Crystal record: AgAl3Bi2Te2 (P-4m2)

This crystal was modelled from AgAl3As2Te2 (P-4m2; itself a constructed crystal) by replacing As by Bi.

Method
Our DFT code relaxed the cell in r2SCAN, with our DFT code's soft PAW datasets, plane waves to 500 eV, Gaussian smearing of 0.02 eV. That geometry also served for the hybrid HSE06 (VASP).

Computing times, on virtual CPUs of a shared AMD EPYC server
Method | k-points | One run
r2SCAN (our DFT code) | 6×6×2 | 49 s on 1 CPU
r2SCAN+rVV10 (VASP) | 6×6×2 | not given
MGGAC (VASP) | 6×6×2 | not given
HSE06 (VASP) | 4×4×1 | not given
DSH (VASP) | 4×4×1 | not given
One run is the wall time to compute the 8-atom cell from scratch, at fixed geometry with those k-points, plus any analysis of its bands, orbitals and charges, which differs between methods. One run of DSH (VASP) leaves out the run for its permittivity.

Spin-orbit coupling is left out of the properties listed below, though the crystal holds Bi and Te. For the thermal conductivity, force constants were fitted to randomly displaced supercells, with k-meshes of their own, for the phonons' Boltzmann equation with three-phonon, four-phonon and isotope scattering. The crystal is perfect, ordered and at its 0 K volume, and conduction and scattering by electrons are left out. With r2SCAN or PBEsol, half of about 90 measured crystals came within a fifth and nine in ten within a factor of 2, not counting the softest and most anharmonic, for which no value is given. Where a gap was too narrow for Born charges, long-range dipole forces are left out, which in tests changed a value by up to about 10%. A learned potential lacks long-range dipole forces, and is typically 10 to 25% from DFT.

Structure
data_AgAl3Bi2Te2
_symmetry_space_group_name_H-M 'P-4m2'
_symmetry_Int_Tables_number 115
_cell_length_a 4.434
_cell_length_b 4.434
_cell_length_c 12.83
_cell_angle_alpha 90
_cell_angle_beta 90
_cell_angle_gamma 90
loop_
_atom_site_label
_atom_site_fract_x
_atom_site_fract_y
_atom_site_fract_z
Al1 0 0 0.5
Al2 0.5 0.5 0.2502
Bi1 0 0.5 0.3746
Ag1 0 0 0
Te1 0.5 0 0.132

Properties
Band gap (eV): r2SCAN gives 0.46, HSE06 gives 0.70
Formation energy (eV/atom): r2SCAN gives −0.199
Volume per atom (Å³): r2SCAN gives 31.53
Mean lattice thermal conductivity at 300 K (W/(m K)): r2SCAN gives 3.82

In r2SCAN the gap is direct; the valence edge is mainly Bi p and Te p. MGGAC in the program VASP disagrees on the band gap, giving 1.31 eV. Local-orbital LDA in the program SIESTA disagrees on the band gap, giving 0.00 eV.

Stability
At 0 K, r2SCAN finds no imaginary vibration at the zone centre.